Relaxed structures: Pnma SrZnO2(001) on Pnma LaBO3(011)

3 cells of SrZnO2(001) on 1 of LaBO3(011), with [100] along [100]; the film is strained by +0.3% and −3.1% in the plane and +1.0% along its normal. The learned potential PET-MAD placed the film on the substrate, for up to three pairs of terminations. DFT then relaxed up to 6 Å on each side of the interface, with the rest of the substrate held and the rest of the film rigid, and the same atoms of each slab alone.

The interface (20 B, 20 La, 108 O, 24 Sr and 24 Zn atoms), relaxed in r2SCAN+rVV10:
196
Lattice="5.8061 0 0 0 9.6911 0 0 0 57.6" pbc="T T F"
O 0.727 4.837 7.05
O 2.171 9.682 7.05
La 1.467 2.445 7.224
La 1.441 7.288 7.224
O 5.331 1.282 7.789
O 3.381 3.667 7.821
O 3.382 6.127 7.788
O 5.33 8.512 7.819
B 5.327 0.061 8.408
B 0.54 4.844 8.395
B 3.384 4.907 8.409
B 2.359 9.689 8.395
O 2.374 1.191 9.098
O 0.569 3.669 9.132
O 0.53 6.037 9.098
O 2.335 8.514 9.132
O 5.257 0.079 9.805
O 3.453 4.925 9.806
La 4.335 2.51 9.896
La 4.377 7.358 9.895
La 1.395 0.188 11.33
La 1.51 5.034 11.332
O 2.369 2.578 11.468
O 0.535 7.423 11.468
O 5.233 3.931 12.023
O 3.476 8.776 12.023
O 5.295 1.551 12.103
O 3.414 6.396 12.103
B 5.318 2.768 12.744
B 3.391 7.614 12.744
B 2.415 2.611 12.841
B 0.488 7.457 12.841
O 2.392 3.829 13.482
O 0.511 8.674 13.482
O 2.33 1.448 13.562
O 0.573 6.294 13.562
O 5.295 2.801 14.119
O 3.414 7.647 14.119
La 4.394 0.348 14.245
La 4.315 5.194 14.245
La 1.412 2.878 15.681
La 1.491 7.724 15.681
O 0.511 0.425 15.807
O 2.392 5.271 15.807
O 3.476 1.778 16.364
O 5.295 4.243 16.444
O 5.233 6.623 16.364
O 3.414 9.089 16.444
B 3.391 0.615 17.085
B 5.318 5.461 17.085
B 0.488 0.458 17.182
B 2.415 5.304 17.182
O 0.511 1.676 17.823
O 2.392 6.521 17.823
O 2.33 4.141 17.903
O 0.573 8.987 17.903
O 3.414 0.648 18.46
O 5.295 5.494 18.46
La 4.394 3.041 18.586
La 4.315 7.886 18.586
La 1.491 0.725 20.022
La 1.412 5.571 20.022
O 0.511 3.118 20.148
O 2.392 7.963 20.148
O 3.476 4.471 20.705
O 5.233 9.316 20.705
O 3.414 2.091 20.785
O 5.295 6.936 20.785
B 3.391 3.308 21.426
B 5.318 8.153 21.426
B 0.488 3.151 21.523
B 2.415 7.996 21.523
O 0.573 1.988 22.244
O 0.511 4.368 22.164
O 2.33 6.834 22.244
O 2.392 9.214 22.164
O 3.461 3.329 22.787
O 5.329 8.165 22.803
La 4.362 5.749 22.874
La 4.308 0.875 22.963
La 1.515 3.37 24.312
O 2.367 0.997 24.505
La 1.378 8.353 24.506
O 3.302 4.879 24.851
O 3.463 7.241 24.911
O 5.272 2.281 25.01
O 5.258 9.64 25.176
O 0.4 5.268 25.496
B 3.351 6.044 25.591
B 5.382 1.164 25.835
B 2.373 1.1 25.913
O 2.424 2.355 26.45
O 2.22 9.603 26.565
B 0.588 5.908 26.738
O 0.647 7.293 26.779
La 4.45 3.73 26.873
O 3.443 5.982 26.922
O 5.485 1.271 27.177
La 4.21 8.366 27.161
O 0.571 5.145 27.895
O 3.619 0.332 28.967
O 3.841 3.702 29.051
O 3.972 7.134 29.119
Sr 1.215 0.617 29.176
Zn 4.126 1.958 29.845
Zn 4.306 5.408 29.817
Sr 1.492 6.944 29.758
Sr 1.459 3.795 29.873
Zn 4.225 8.69 30.181
O 5.774 2.098 30.885
O 0.205 8.71 30.85
O 5.791 5.386 31.077
O 2.817 2.127 31.328
O 2.822 5.358 31.29
O 2.953 8.506 31.578
Zn 1.291 2.056 32.463
Sr 4.33 3.73 32.497
Zn 1.328 8.634 32.517
Sr 4.316 0.541 32.642
Zn 1.37 5.37 32.574
Sr 4.372 6.912 32.621
O 0.94 3.711 33.544
O 0.898 0.517 33.605
O 0.947 6.986 33.599
O 3.996 2.125 34.495
O 3.996 5.355 34.495
O 3.996 8.586 34.495
Zn 3.654 0.51 35.548
Sr 0.685 2.12 35.542
Zn 3.654 3.74 35.548
Sr 0.685 5.35 35.542
Zn 3.654 6.971 35.548
Sr 0.685 8.581 35.542
O 2.188 0.495 36.823
O 2.188 3.726 36.823
O 2.188 6.956 36.823
O 5.09 0.499 36.993
O 5.09 3.729 36.993
O 5.09 6.959 36.993
Zn 0.75 0.509 38.268
Sr 3.587 2.121 38.274
Zn 0.75 3.739 38.268
Sr 3.587 5.351 38.274
Zn 0.75 6.97 38.268
Sr 3.587 8.581 38.274
O 1.093 2.123 39.321
O 1.093 5.354 39.321
O 1.093 8.584 39.321
O 3.886 0.49 40.212
O 3.886 3.721 40.212
O 3.886 6.951 40.212
Sr 1.4 0.495 41.259
Zn 4.235 2.103 41.264
Sr 1.4 3.726 41.259
Zn 4.235 5.333 41.264
Sr 1.4 6.956 41.259
Zn 4.235 8.564 41.264
O 5.702 2.117 42.536
O 5.702 5.347 42.536
O 5.702 8.578 42.536
O 2.801 2.113 42.714
O 2.801 5.343 42.714
O 2.801 8.574 42.714
Sr 4.303 0.494 43.992
Zn 1.332 2.105 43.985
Sr 4.303 3.725 43.992
Zn 1.332 5.335 43.985
Sr 4.303 6.955 43.992
Zn 1.332 8.565 43.985
O 0.982 0.491 45.038
O 0.982 3.722 45.038
O 0.982 6.952 45.038
O 3.996 2.11 45.905
O 3.996 5.34 45.905
O 3.996 8.57 45.905
Zn 3.564 0.493 46.909
Zn 3.564 3.724 46.909
Zn 3.564 6.954 46.909
Sr 0.568 2.11 47.012
Sr 0.568 5.34 47.012
Sr 0.568 8.571 47.012
O 2.097 0.494 48.145
O 2.097 3.724 48.145
O 2.097 6.955 48.145
O 4.912 0.495 48.485
O 4.912 3.726 48.485
O 4.912 6.956 48.485
Sr 3.334 2.109 49.554
Sr 3.334 5.339 49.554
Sr 3.334 8.57 49.554
Zn 0.575 0.495 49.798
Zn 0.575 3.726 49.798
Zn 0.575 6.956 49.798
O 1.107 2.11 50.546
O 1.107 5.341 50.546
O 1.107 8.571 50.546

The strained slab of Pnma SrZnO2(001) alone (48 O, 24 Sr and 24 Zn atoms), relaxed in r2SCAN+rVV10:
96
Lattice="5.8061 0 0 0 9.6911 0 0 0 34.56" pbc="T T F"
O 3.805 0.502 6.498
O 3.805 3.732 6.498
O 3.805 6.963 6.498
Zn 4.354 2.117 7.247
Zn 4.354 5.348 7.247
Zn 4.354 8.578 7.247
Sr 1.604 0.502 7.491
Sr 1.604 3.732 7.491
Sr 1.604 6.963 7.491
O 0.029 2.117 8.553
O 0.029 5.347 8.553
O 0.029 8.578 8.553
O 2.844 2.117 8.9
O 2.844 5.348 8.9
O 2.844 8.578 8.9
Sr 4.374 0.502 10.04
Sr 4.375 3.732 10.04
Sr 4.375 6.963 10.04
Zn 1.381 2.116 10.139
Zn 1.381 5.347 10.139
Zn 1.381 8.577 10.139
O 0.933 0.501 11.138
O 0.933 3.731 11.138
O 0.933 6.962 11.138
O 3.955 2.119 12.008
O 3.955 5.35 12.008
O 3.955 8.58 12.008
Zn 3.613 0.504 13.06
Sr 0.645 2.114 13.054
Zn 3.613 3.735 13.06
Sr 0.645 5.345 13.054
Zn 3.613 6.965 13.06
Sr 0.645 8.575 13.054
O 2.148 0.49 14.335
O 2.148 3.72 14.335
O 2.148 6.95 14.335
O 5.05 0.493 14.505
O 5.05 3.724 14.505
O 5.05 6.954 14.505
Zn 0.71 0.503 15.78
Sr 3.547 2.115 15.787
Zn 0.71 3.734 15.78
Sr 3.547 5.345 15.787
Zn 0.71 6.964 15.78
Sr 3.547 8.576 15.787
O 1.053 2.118 16.834
O 1.053 5.348 16.834
O 1.053 8.579 16.834
O 3.845 0.485 17.724
O 3.845 3.715 17.724
O 3.845 6.946 17.724
Sr 1.359 0.49 18.771
Zn 4.195 2.097 18.777
Sr 1.359 3.72 18.771
Zn 4.195 5.328 18.777
Sr 1.359 6.951 18.771
Zn 4.195 8.558 18.777
O 5.662 2.111 20.048
O 5.662 5.342 20.048
O 5.662 8.572 20.048
O 2.761 2.107 20.227
O 2.761 5.338 20.227
O 2.761 8.568 20.227
Sr 4.262 0.489 21.504
Zn 1.291 2.099 21.497
Sr 4.262 3.719 21.504
Zn 1.291 5.329 21.497
Sr 4.262 6.949 21.504
Zn 1.291 8.56 21.497
O 0.941 0.486 22.55
O 0.941 3.716 22.55
O 0.941 6.947 22.55
O 3.955 2.104 23.417
O 3.955 5.334 23.417
O 3.955 8.565 23.417
Zn 3.523 0.488 24.422
Zn 3.523 3.718 24.422
Zn 3.523 6.949 24.422
Sr 0.528 2.104 24.525
Sr 0.528 5.335 24.525
Sr 0.528 8.565 24.525
O 2.056 0.488 25.657
O 2.056 3.719 25.657
O 2.056 6.949 25.657
O 4.871 0.49 25.997
O 4.871 3.72 25.997
O 4.871 6.95 25.997
Sr 3.294 2.103 27.066
Sr 3.294 5.334 27.066
Sr 3.294 8.564 27.066
Zn 0.535 0.49 27.31
Zn 0.535 3.72 27.31
Zn 0.535 6.951 27.31
O 1.067 2.105 28.058
O 1.067 5.335 28.058
O 1.067 8.565 28.058
